Relaxed structures from a DFT study of an O vacancy near the interface of monoclinic HfO2(001) on amorphous SiO2

They can include metastable forms and reference structures, such as a clean host or a free molecule. Learned potentials proposed many of the starting structures, and made any amorphous part.

A periodic cell (Hf50O177Si39), relaxed in HSE06:
266
Lattice="11.4649 0 0 0.1224 11.5557 0 0 0 26.6217" pbc="T T T"
O 10.501 1.834 0.113
O 0.531 4.084 0.058
O 2.88 8.648 0.095
O 7.942 8.837 0.107
O 3.456 11.328 0.098
O 1.183 6.74 0.215
O 6.162 4.155 0.315
O 2.785 2.302 0.519
O 9.636 5.3 0.524
O 0.591 9.312 0.516
O 7.459 0.26 0.628
Hf 5.692 11.409 0.681
O 5.455 7.021 0.764
Hf 3.546 6.786 0.952
Hf 10 9.019 0.976
Hf 0.788 2.236 1.228
Hf 7.762 4.49 1.256
Hf 9.127 0.794 1.414
Hf 4.73 3.198 1.396
Hf 0.13 5.59 1.588
Hf 2.408 10.103 1.558
Hf 6.822 7.997 1.68
O 1.198 0.319 1.785
O 8.314 2.689 1.821
O 3.618 4.907 1.764
O 5.852 9.735 1.89
O 10.63 7.356 2.008
O 5.473 1.453 2.368
O 10.129 10.694 2.404
O 0.91 3.78 2.548
O 7.746 6.172 2.467
O 3.286 8.359 2.572
O 10.825 1.749 2.744
O 8.618 8.673 2.721
O 6.305 4.022 2.83
O 1.677 6.273 2.826
O 3.857 10.966 2.79
O 3.546 2.857 3.232
O 10.326 5.118 3.229
O 8.149 0.563 3.293
O 1.25 9.741 3.275
O 5.892 7.586 3.497
Hf 0.217 0.004 3.659
Hf 7.146 2.294 3.694
Hf 2.622 4.621 3.7
Hf 9.495 6.972 3.711
Hf 4.837 9.352 3.75
Hf 3.972 1.057 4.037
Hf 1.771 7.934 4.135
Hf 8.667 10.303 4.104
Hf 10.86 3.357 4.162
Hf 6.316 5.692 4.18
O 1.938 0.795 4.415
O 8.858 3.043 4.513
O 4.322 5.393 4.485
O 6.656 10.038 4.459
O 11.228 7.56 4.569
O 5.864 1.32 5.041
O 1.308 3.642 5.106
O 8.218 5.935 5.12
O 10.547 10.558 5.051
O 3.646 8.253 5.164
O 11.156 1.471 5.341
O 6.607 3.782 5.386
O 2.068 6.079 5.42
O 8.956 8.387 5.371
O 4.38 10.724 5.353
O 3.598 2.048 5.907
O 1.365 8.974 5.922
O 8.284 11.293 5.937
O 10.501 4.387 5.96
O 5.959 6.588 6.056
Hf 1.597 1.744 6.288
Hf 10.855 8.625 6.341
Hf 6.283 10.959 6.299
Hf 8.483 4.058 6.35
Hf 3.931 6.359 6.38
Hf 9.907 0.424 6.717
Hf 5.324 2.754 6.722
Hf 3.109 9.659 6.749
Hf 0.773 5.07 6.795
Hf 7.704 7.347 6.79
O 2.137 11.448 7.042
O 8.973 2.238 7.134
O 4.369 4.535 7.15
O 6.704 9.114 7.093
O 11.32 6.864 7.243
O 10.881 10.279 7.648
O 6.206 1.044 7.663
O 1.65 3.361 7.719
O 8.586 5.654 7.773
O 4.001 7.958 7.772
O 4.785 10.515 7.934
O 0.106 1.295 7.952
O 7.015 3.612 7.985
O 2.452 5.917 8.045
O 9.353 8.197 8.028
O 8.847 0.094 8.534
O 4.285 2.434 8.544
O 2.01 9.305 8.512
O 11.148 4.714 8.624
O 6.678 7.038 8.681
Hf 7.91 1.872 8.901
Hf 5.672 8.8 8.943
Hf 1.088 11.12 8.876
Hf 3.326 4.207 8.979
Hf 10.226 6.521 9.066
Hf 4.703 0.594 9.285
Hf 0.152 2.9 9.38
Hf 7.087 5.208 9.436
Hf 9.384 9.83 9.359
Hf 2.488 7.558 9.453
O 2.704 0.263 9.664
O 7.388 9.579 9.69
O 9.631 2.458 9.87
O 5.099 4.912 9.876
O 0.53 7.098 9.925
O 11.263 10.142 10.206
O 6.587 0.835 10.259
O 2.014 3.182 10.312
O 8.926 5.438 10.447
O 4.424 7.729 10.398
O 7.335 3.285 10.524
O 5.133 10.223 10.513
O 0.461 0.998 10.552
O 2.839 5.593 10.639
O 9.699 7.936 10.715
O 4.316 1.621 11.065
O 2.115 8.822 11.115
O 8.97 10.913 11.161
O 11.238 3.887 11.254
Hf 2.32 1.208 11.527
Hf 9.196 3.632 11.595
Hf 4.688 5.934 11.633
Hf 7.052 10.444 11.589
Hf 0.118 8.241 11.711
Hf 6.126 2.198 11.792
Hf 10.757 11.523 11.835
Hf 3.859 9.456 11.906
Hf 1.545 4.586 12.034
Hf 8.409 7.005 12.347
O 7.414 8.665 12.267
O 3.024 11.133 12.336
O 5.008 3.866 12.485
O 1.463 6.858 12.579
O 11.023 9.825 12.714
O 9.628 1.642 12.789
O 2.542 2.887 12.846
O 7.199 0.656 12.875
O 7.604 3.055 13.041
O 4.005 7.687 12.999
O 9.342 4.91 13.115
O 10.482 7.033 13.141
O 5.458 10.501 13.088
O 0.692 0.647 13.152
O 3.282 5.374 13.283
Si 3.996 3.114 13.54
O 4.782 1.603 13.592
Si 8.242 1.689 13.641
Si 2.713 6.867 13.598
O 0.474 4.757 13.661
Si 10.586 5.561 13.936
Si 5.033 0.056 14.229
O 8.078 6.946 14.33
O 1.606 9.821 14.27
Si 0.826 11.278 14.468
O 3.896 3.506 15.058
O 2.303 7.403 15.069
O 10.785 11.017 15.059
O 3.918 11.063 15.068
O 8.197 1.67 15.264
O 6.131 0.252 15.384
O 10.421 5.383 15.538
Si 1.617 8.798 15.539
O 8.968 9.104 15.547
O 1.508 0.403 15.72
Si 8.226 7.658 15.75
O 11.536 8.646 15.957
Si 10.353 9.768 16.008
Si 6.89 1.384 16.232
Si 2.9 11.127 16.301
O 6.004 2.74 16.438
O 6.77 7.858 16.4
Si 4.609 3.58 16.49
O 2.461 9.597 16.678
O 4.772 5.157 16.776
O 9.021 6.88 16.961
Si 10.252 5.846 17.072
O 3.536 2.967 17.517
O 10.228 10.313 17.506
O 3.41 0.323 17.567
O 0.141 6.57 17.58
O 4.579 7.705 17.648
O 7.206 0.772 17.693
Si 6.09 8.308 17.776
Si 4.196 6.15 17.924
O 6.328 9.893 17.878
O 2.615 6.002 18.113
O 10.016 4.677 18.214
Si 3.079 1.692 18.374
O 1.506 1.713 18.699
Si 7.036 11.08 18.715
Si 1.199 6.368 18.774
Si 10.067 10.585 19.073
O 6.659 7.677 19.171
O 4.963 5.662 19.256
O 10.747 0.374 19.439
O 8.472 10.695 19.377
O 1.332 7.712 19.639
O 3.978 1.728 19.696
Si 10.711 4.376 19.68
O 0.655 5.174 19.717
Si 0.388 1.468 19.848
O 10.754 9.386 19.924
O 5.953 11.39 19.869
O 11.019 2.831 19.988
Si 6.137 6.426 20.048
O 7.372 5.439 20.316
Si 0.731 8.917 20.501
O 1.824 10.122 20.458
Si 4.824 0.786 20.687
O 9.79 4.861 20.921
O 1.187 0.998 21.199
O 5.837 1.717 21.517
Si 8.324 5.01 21.547
O 5.465 6.824 21.476
Si 2.201 11.236 21.585
O 3.805 11.545 21.554
O 5.228 4.198 21.992
O 7.75 3.593 22.149
O 0.553 8.48 22.054
Si 6.25 3.002 22.377
Si 5.035 5.705 22.564
O 8.292 6.194 22.676
O 1.72 10.608 23.021
O 3.545 5.829 23.108
Si 0.752 9.333 23.411
O 6.004 5.846 23.849
O 6.061 2.475 23.905
Si 7.399 6.613 23.979
O 10.782 9.813 23.953
O 7.124 8.175 24.247
O 10.139 0.698 24.339
O 11.239 2.982 24.425
O 1.714 4.669 24.366
O 8.287 10.412 24.497
O 3.533 1.435 24.595
Si 3.221 5.174 24.562
O 1.339 8.411 24.6
O 10.719 5.499 24.763
Si 9.813 10.764 24.805
Si 4.811 2.433 24.905
O 4.147 3.892 24.933
Si 0.337 4.355 25.071
Si 11.099 1.61 25.216
O 8.156 6.032 25.291
Si 7.28 9.415 25.294
O 1.135 1.078 25.684
O 3.447 6.218 25.713
O 5.952 10.201 25.717
Si 9.69 6.213 25.775
Si 2.771 1.099 25.988
O 10.148 7.717 26.014
Si 1.383 8.22 26.198
O 5.212 1.832 26.375
O 9.975 10.761 26.422

A periodic cell (Hf50O177Si39, charge -1, net moment 1 μB), relaxed in HSE06:
266
Lattice="11.4649 0 0 0.1224 11.5557 0 0 0 26.6217" pbc="T T T"
O 10.502 1.828 0.11
O 0.527 4.081 0.056
O 2.872 8.643 0.093
O 7.937 8.833 0.103
O 3.457 11.325 0.091
O 1.169 6.736 0.202
O 6.166 4.154 0.308
O 2.78 2.299 0.511
O 9.635 5.299 0.518
O 0.585 9.311 0.514
O 7.458 0.258 0.62
Hf 5.689 11.409 0.695
O 5.44 7.023 0.768
Hf 3.531 6.783 0.968
Hf 9.995 9.017 0.98
Hf 0.786 2.233 1.232
Hf 7.762 4.487 1.256
Hf 9.123 0.791 1.417
Hf 4.736 3.196 1.4
Hf 0.128 5.588 1.591
Hf 2.409 10.101 1.559
Hf 6.817 7.989 1.682
O 1.2 0.318 1.778
O 8.318 2.686 1.814
O 3.619 4.897 1.754
O 5.858 9.734 1.888
O 10.626 7.352 1.998
O 5.474 1.446 2.36
O 10.129 10.69 2.396
O 0.911 3.778 2.545
O 7.743 6.168 2.459
O 3.289 8.361 2.567
O 10.825 1.745 2.74
O 8.616 8.669 2.715
O 6.305 4.015 2.824
O 1.692 6.275 2.801
O 3.862 10.965 2.782
O 3.553 2.856 3.23
O 10.33 5.118 3.225
O 8.147 0.561 3.285
O 1.252 9.742 3.268
O 5.894 7.587 3.494
Hf 0.22 0.005 3.663
Hf 7.149 2.294 3.702
Hf 2.623 4.62 3.701
Hf 9.494 6.973 3.716
Hf 4.841 9.354 3.756
Hf 3.973 1.055 4.044
Hf 1.774 7.933 4.136
Hf 8.668 10.301 4.108
Hf 10.862 3.354 4.169
Hf 6.319 5.689 4.184
O 1.941 0.792 4.408
O 8.86 3.039 4.507
O 4.324 5.396 4.467
O 6.659 10.035 4.455
O 11.23 7.564 4.554
O 5.868 1.323 5.035
O 10.551 10.561 5.042
O 1.315 3.64 5.099
O 8.222 5.936 5.109
O 3.648 8.256 5.155
O 11.163 1.472 5.336
O 4.386 10.726 5.348
O 6.61 3.785 5.379
O 2.068 6.08 5.392
O 8.96 8.39 5.362
O 3.6 2.04 5.905
O 1.368 8.971 5.912
O 8.286 11.3 5.923
O 10.503 4.383 5.952
O 5.96 6.587 6.048
Hf 1.599 1.742 6.298
Hf 10.858 8.623 6.344
Hf 6.286 10.957 6.308
Hf 8.484 4.059 6.357
Hf 3.928 6.359 6.377
Hf 9.912 0.421 6.722
Hf 5.324 2.758 6.735
Hf 0.778 5.07 6.796
Hf 7.702 7.351 6.798
Hf 3.111 9.653 6.759
O 2.144 11.448 7.037
O 8.988 2.24 7.131
O 4.36 4.532 7.124
O 6.716 9.124 7.095
O 11.315 6.859 7.221
O 10.888 10.277 7.638
O 6.209 1.039 7.659
O 1.648 3.354 7.711
O 8.591 5.657 7.752
O 4.01 7.953 7.759
O 4.787 10.514 7.934
O 0.112 1.287 7.95
O 7.022 3.601 7.974
O 2.447 5.922 8.004
O 9.356 8.2 8.016
O 8.836 0.083 8.512
O 4.292 2.439 8.545
O 2.015 9.307 8.499
O 11.162 4.716 8.614
O 6.683 7.044 8.672
Hf 7.921 1.873 8.905
Hf 1.101 11.111 8.88
Hf 3.329 4.231 8.989
Hf 5.666 8.803 8.962
Hf 10.222 6.522 9.066
Hf 4.712 0.598 9.293
Hf 0.167 2.904 9.386
Hf 7.079 5.211 9.448
Hf 9.382 9.827 9.365
Hf 2.497 7.536 9.473
O 2.716 0.265 9.664
O 7.396 9.549 9.721
O 5.094 4.922 9.813
O 9.648 2.445 9.87
O 0.508 7.13 9.905
O 11.258 10.15 10.197
O 6.598 0.845 10.252
O 2.034 3.186 10.309
O 8.961 5.41 10.411
O 4.406 7.785 10.379
O 7.35 3.274 10.512
O 5.154 10.248 10.516
O 0.479 1.001 10.553
O 2.784 5.647 10.575
O 9.684 7.938 10.707
O 4.332 1.627 11.073
O 2.094 8.844 11.101
O 8.974 10.966 11.128
O 11.259 3.892 11.244
Hf 2.335 1.21 11.533
Hf 9.215 3.662 11.58
Hf 7.061 10.473 11.596
Hf 4.806 5.903 11.651
Hf 0.107 8.246 11.704
Hf 6.143 2.213 11.796
Hf 10.76 11.54 11.827
Hf 3.85 9.442 11.893
Hf 1.59 4.617 12.013
O 3.027 11.136 12.342
Hf 8.368 7.045 12.382
O 7.56 8.785 12.38
O 5.051 3.845 12.54
O 1.461 6.866 12.551
O 11.016 9.842 12.704
O 9.649 1.639 12.808
O 2.556 2.892 12.841
O 7.208 0.675 12.878
O 7.63 3.068 13.037
O 9.36 4.919 13.113
O 3.955 7.794 13.082
O 5.465 10.508 13.082
O 0.694 0.647 13.16
O 10.483 7.054 13.154
O 3.291 5.392 13.274
O 4.772 1.589 13.614
Si 8.259 1.702 13.639
Si 4.002 3.103 13.55
O 0.494 4.774 13.642
Si 2.71 6.883 13.58
Si 10.608 5.574 13.92
Si 5.025 0.042 14.229
O 1.584 9.804 14.274
O 8.076 6.93 14.366
Si 0.813 11.263 14.461
O 3.877 3.499 15.07
O 2.239 7.361 15.068
O 3.92 11.036 15.078
O 10.77 11.013 15.06
O 8.19 1.676 15.266
O 6.127 0.237 15.388
O 10.44 5.387 15.531
Si 1.595 8.77 15.532
O 8.948 9.106 15.595
O 1.498 0.377 15.723
Si 8.225 7.649 15.776
O 11.515 8.645 15.976
Si 10.343 9.773 16.018
Si 6.883 1.374 16.224
Si 2.888 11.094 16.294
O 5.991 2.724 16.447
O 6.768 7.836 16.431
Si 4.596 3.564 16.493
O 2.45 9.565 16.673
O 4.769 5.137 16.798
O 9.025 6.865 16.981
Si 10.263 5.838 17.063
O 3.523 2.946 17.521
O 10.237 10.341 17.514
O 3.389 0.293 17.57
O 0.144 6.566 17.589
O 7.204 0.765 17.691
O 4.569 7.696 17.662
Si 6.077 8.305 17.789
Si 4.192 6.138 17.933
O 6.311 9.89 17.883
O 2.613 5.985 18.131
O 10.03 4.664 18.208
Si 3.063 1.665 18.366
O 1.49 1.693 18.7
Si 7.03 11.076 18.711
Si 1.198 6.366 18.782
Si 10.06 10.586 19.079
O 6.642 7.69 19.194
O 4.956 5.661 19.273
O 8.463 10.684 19.377
O 10.728 0.376 19.477
O 1.336 7.715 19.641
O 3.96 1.707 19.693
Si 10.71 4.376 19.68
O 0.649 5.183 19.735
Si 0.383 1.464 19.859
O 10.75 9.383 19.924
O 5.954 11.389 19.873
O 11.025 2.834 20.001
Si 6.126 6.431 20.06
O 7.362 5.444 20.32
Si 0.729 8.918 20.499
O 1.819 10.126 20.459
Si 4.817 0.781 20.685
O 9.779 4.858 20.916
O 1.19 1.001 21.208
O 5.824 1.724 21.51
Si 8.316 5.012 21.547
O 5.458 6.828 21.491
Si 2.2 11.235 21.59
O 3.806 11.537 21.561
O 5.218 4.202 21.996
O 7.741 3.594 22.146
O 0.553 8.479 22.052
Si 6.239 3.004 22.376
Si 5.029 5.706 22.575
O 8.286 6.195 22.675
O 1.718 10.604 23.023
O 3.538 5.834 23.117
Si 0.746 9.332 23.411
O 6.056 2.471 23.901
O 6.003 5.843 23.856
O 10.774 9.815 23.94
Si 7.396 6.615 23.982
O 7.115 8.176 24.246
O 10.135 0.696 24.336
O 11.237 2.977 24.424
O 1.708 4.666 24.365
O 8.281 10.409 24.492
O 3.531 1.433 24.592
Si 3.213 5.174 24.57
O 1.332 8.412 24.599
O 10.714 5.494 24.757
Si 9.807 10.761 24.802
Si 4.807 2.432 24.906
O 4.144 3.891 24.924
Si 0.332 4.351 25.072
Si 11.098 1.604 25.215
O 8.155 6.033 25.288
Si 7.273 9.416 25.297
O 1.134 1.065 25.669
O 3.439 6.214 25.722
O 5.947 10.204 25.716
Si 9.69 6.214 25.774
Si 2.768 1.094 25.985
O 10.144 7.72 26.003
Si 1.374 8.218 26.198
O 5.211 1.833 26.373
O 9.973 10.755 26.415

A periodic cell (Hf50O177Si39, charge -2), relaxed in HSE06:
266
Lattice="11.4649 0 0 0.1224 11.5557 0 0 0 26.6217" pbc="T T T"
O 10.507 1.832 0.113
O 0.525 4.09 0.06
O 2.866 8.656 0.088
O 7.932 8.833 0.095
O 3.461 11.337 0.087
O 1.166 6.743 0.199
O 6.176 4.169 0.312
O 2.777 2.313 0.507
O 9.627 5.31 0.505
O 0.58 9.32 0.517
O 7.457 0.262 0.623
Hf 5.687 11.418 0.709
O 5.433 7.036 0.762
Hf 3.526 6.795 0.973
Hf 9.989 9.026 0.984
Hf 0.786 2.243 1.242
Hf 7.768 4.494 1.269
Hf 9.12 0.802 1.428
Hf 4.744 3.209 1.413
Hf 0.125 5.597 1.597
Hf 2.41 10.113 1.562
Hf 6.812 7.992 1.687
O 1.202 0.33 1.773
O 8.323 2.694 1.816
O 3.625 4.909 1.75
O 5.859 9.74 1.882
O 10.618 7.358 1.989
O 5.475 1.452 2.359
O 10.126 10.697 2.391
O 0.91 3.788 2.549
O 7.741 6.177 2.461
O 3.289 8.37 2.556
O 10.825 1.752 2.742
O 8.613 8.679 2.709
O 6.305 4.019 2.829
O 1.694 6.284 2.791
O 3.867 10.978 2.774
O 3.556 2.869 3.23
O 10.325 5.127 3.22
O 8.148 0.573 3.288
O 1.255 9.756 3.261
O 5.89 7.594 3.493
Hf 0.223 0.019 3.672
Hf 7.147 2.304 3.721
Hf 2.62 4.631 3.71
Hf 9.49 6.985 3.72
Hf 4.84 9.366 3.76
Hf 3.971 1.068 4.057
Hf 1.777 7.943 4.139
Hf 8.664 10.31 4.115
Hf 10.86 3.366 4.186
Hf 6.316 5.696 4.202
O 1.94 0.807 4.404
O 6.654 10.052 4.447
O 8.858 3.049 4.509
O 4.324 5.393 4.474
O 11.228 7.578 4.539
O 5.866 1.335 5.037
O 10.549 10.578 5.037
O 1.32 3.654 5.103
O 8.225 5.949 5.11
O 3.644 8.277 5.14
O 11.162 1.487 5.336
O 4.385 10.748 5.339
O 6.612 3.796 5.388
O 2.069 6.093 5.384
O 8.958 8.406 5.35
O 3.599 2.056 5.912
O 1.362 8.991 5.893
O 8.282 11.309 5.923
O 10.503 4.388 5.955
O 5.958 6.594 6.05
Hf 1.594 1.764 6.316
Hf 10.855 8.633 6.342
Hf 6.28 10.976 6.313
Hf 8.483 4.07 6.373
Hf 3.921 6.346 6.4
Hf 9.909 0.434 6.735
Hf 3.104 9.675 6.748
Hf 5.308 2.789 6.769
Hf 0.792 5.076 6.823
Hf 7.696 7.367 6.805
O 2.145 11.474 7.03
O 8.984 2.251 7.134
O 6.702 9.134 7.069
O 4.377 4.548 7.153
O 11.308 6.868 7.2
O 10.881 10.283 7.633
O 6.203 1.048 7.666
O 1.623 3.348 7.725
O 4.003 7.97 7.73
O 8.587 5.666 7.758
O 0.095 1.282 7.949
O 4.78 10.529 7.929
O 7.025 3.615 7.986
O 2.438 5.923 7.997
O 9.351 8.214 7.996
O 8.836 0.095 8.517
O 1.993 9.341 8.457
O 4.302 2.452 8.584
O 11.15 4.737 8.616
O 6.707 7.079 8.679
Hf 7.905 1.883 8.916
Hf 1.093 11.125 8.883
Hf 5.651 8.82 8.96
Hf 3.33 4.231 9.115
Hf 10.223 6.546 9.063
Hf 4.716 0.601 9.314
Hf 0.144 2.913 9.393
Hf 2.497 7.575 9.429
Hf 9.376 9.827 9.363
Hf 7.087 5.242 9.464
O 2.72 0.257 9.664
O 7.386 9.583 9.684
O 5.115 5.007 9.783
O 9.625 2.43 9.879
O 0.473 7.219 9.856
O 11.25 10.149 10.196
O 6.614 0.844 10.261
O 1.984 3.122 10.316
O 4.38 7.858 10.339
O 8.98 5.44 10.441
O 7.329 3.288 10.528
O 5.166 10.274 10.523
O 0.47 0.977 10.553
O 2.635 5.835 10.565
O 9.654 7.959 10.689
O 4.344 1.603 11.108
O 2.087 8.878 11.067
O 8.97 10.925 11.149
O 11.25 3.865 11.236
Hf 2.332 1.171 11.546
Hf 9.229 3.658 11.585
Hf 4.584 5.678 11.632
Hf 7.055 10.434 11.595
Hf 0.122 8.266 11.687
Hf 6.158 2.19 11.819
Hf 10.758 11.525 11.828
Hf 3.856 9.396 11.871
Hf 1.707 4.555 11.967
Hf 8.402 6.986 12.321
O 7.451 8.668 12.268
O 3.056 11.104 12.356
O 5.1 3.787 12.679
O 1.424 7.032 12.678
O 11.022 9.839 12.727
O 9.667 1.591 12.835
O 7.216 0.636 12.896
O 2.569 2.787 12.887
O 7.66 3.03 13.043
O 9.385 4.867 13.144
O 10.455 7.012 13.084
O 3.973 7.747 13.059
O 5.49 10.434 13.108
O 0.707 0.625 13.152
O 3.212 5.401 13.314
Si 8.273 1.663 13.648
Si 4.008 2.986 13.588
O 0.557 4.771 13.607
Si 2.699 6.915 13.629
O 4.791 1.5 13.665
Si 10.669 5.547 13.873
O 8.059 6.922 14.32
O 1.607 9.806 14.311
Si 5.173 11.513 14.257
Si 0.839 11.264 14.464
O 3.834 3.422 15.097
O 3.961 10.941 15.128
O 10.806 11.017 15.096
O 2.323 7.392 15.152
O 8.192 1.648 15.28
O 6.154 0.173 15.419
O 10.508 5.41 15.501
O 8.965 9.09 15.545
Si 1.609 8.778 15.57
O 1.549 0.408 15.699
Si 8.229 7.635 15.723
O 11.519 8.622 15.972
Si 10.351 9.752 16.004
Si 6.885 1.343 16.23
Si 2.9 11.096 16.308
O 5.982 2.691 16.445
O 6.785 7.85 16.406
Si 4.594 3.544 16.49
O 2.402 9.601 16.741
O 4.766 5.128 16.757
O 9.023 6.844 16.934
Si 10.28 5.84 17.024
O 10.203 10.291 17.511
O 3.413 0.318 17.569
O 3.547 2.975 17.575
O 0.132 6.585 17.605
O 4.581 7.686 17.637
O 7.206 0.759 17.711
Si 6.09 8.293 17.766
Si 4.191 6.128 17.894
O 6.316 9.878 17.899
O 2.613 5.989 18.113
O 10.044 4.656 18.169
Si 3.075 1.676 18.379
O 1.497 1.695 18.695
Si 7.032 11.067 18.723
Si 1.2 6.359 18.776
Si 10.058 10.565 19.072
O 4.953 5.641 19.235
O 6.652 7.662 19.168
O 10.738 0.356 19.446
O 8.465 10.676 19.396
Si 10.709 4.365 19.646
O 3.953 1.699 19.719
O 0.655 5.159 19.715
O 1.345 7.693 19.66
Si 0.38 1.454 19.84
O 10.757 9.371 19.924
O 5.954 11.378 19.887
O 11.01 2.819 19.976
Si 6.119 6.408 20.029
O 7.348 5.416 20.299
Si 0.734 8.905 20.503
O 1.824 10.113 20.46
Si 4.818 0.771 20.7
O 9.772 4.851 20.88
O 1.183 0.99 21.194
O 5.827 1.714 21.524
Si 8.314 5.008 21.524
O 5.444 6.812 21.456
Si 2.196 11.23 21.588
O 3.804 11.527 21.573
O 5.217 4.194 21.994
O 7.743 3.595 22.142
O 0.55 8.476 22.057
Si 6.242 3.002 22.381
Si 5.027 5.704 22.56
O 8.284 6.207 22.637
O 1.708 10.607 23.021
O 3.54 5.836 23.111
Si 0.736 9.336 23.413
O 6.011 5.859 23.829
O 6.064 2.48 23.908
O 10.761 9.824 23.927
Si 7.405 6.632 23.954
O 7.117 8.191 24.228
O 10.135 0.705 24.336
O 11.237 2.985 24.428
O 1.717 4.661 24.368
O 8.275 10.422 24.489
O 3.537 1.452 24.594
Si 3.218 5.185 24.572
O 1.321 8.421 24.601
O 10.728 5.507 24.753
Si 9.802 10.771 24.801
Si 4.814 2.446 24.915
O 4.16 3.909 24.919
Si 0.337 4.358 25.077
Si 11.101 1.609 25.219
O 8.171 6.045 25.249
Si 7.269 9.425 25.296
O 1.139 1.067 25.655
O 3.437 6.231 25.716
O 5.945 10.215 25.715
Si 9.695 6.227 25.764
Si 2.768 1.107 25.986
O 10.146 7.733 25.994
Si 1.368 8.228 26.203
O 5.216 1.849 26.379
O 9.972 10.759 26.409
